Orthorhombic LaCuC2 from first principles

This crystal was built from LaRuC2 (Cmcm; itself a constructed crystal) by replacing Ru by Cu.

We optimised the atoms and lattice with plane-wave r2SCAN in our DFT code, keeping the symmetry. For comparison we relaxed it with PBEsol (our DFT code) and the machine-learned potential PET-OMat-S.

Computing times, on virtual CPUs of a shared AMD EPYC server
Method | k-points | One run
r2SCAN (our DFT code) | 9×9×7 | 59 s on 1 CPU
r2SCAN (VASP) | 9×9×7 | not given
PBEsol (our DFT code) | 9×9×7 | 32 s on 1 CPU
rMS-RPBEl (VASP) | 9×9×7 | not given
PET-OMat-S | n/a | under 1 s on 1 CPU
One run is the wall time to compute the 8-atom cell from scratch, at fixed geometry with those k-points, plus any analysis of its bands, orbitals and charges, which differs between methods.

A machine-learned potential finds that this structure, once disturbed, distorts and gains at least 56 meV per atom. The formation energy's elemental references include diamond-cubic C. The density of states is a broadened average over interpolated bands, and can be 20% or more from the value at the Fermi level itself.

The crystal is orthorhombic (Cmcm). Its primitive cell in JSON:
{"lattice_angstrom": [[2.2322, -4.913, 0.0], [2.2322, 4.913, 0.0], [0.0, 0.0, 5.1298]], "species": ["C", "C", "C", "C", "Cu", "Cu", "La", "La"], "fractional": [[0.5529, 0.7477, 0.25], [0.4471, 0.2523, 0.75], [0.7477, 0.5529, 0.75], [0.2523, 0.4471, 0.25], [0.0, 0.0, 0.0], [0.0, 0.0, 0.5], [0.6819, 0.3181, 0.25], [0.3181, 0.6819, 0.75]]}

At 0 K, PBEsol finds it unstable, with imaginary vibration at the zone centre (down to 201i cm⁻¹).

Formation energy (eV/atom): r2SCAN gives −0.071, PBEsol gives 0.027, PET-OMat-S gives −0.003
Volume per atom (Å³): r2SCAN gives 14.06, PBEsol gives 13.49, PET-OMat-S gives 14.00
Density of states at E_F (states/eV per atom): r2SCAN gives 0.20, PBEsol gives 0.21
Highest phonon at Γ (cm⁻¹): PBEsol gives 1320, PET-OMat-S gives 1331

It has no band gap in r2SCAN. All-electron WC in the program Elk has no result, as it failed a test of convergence.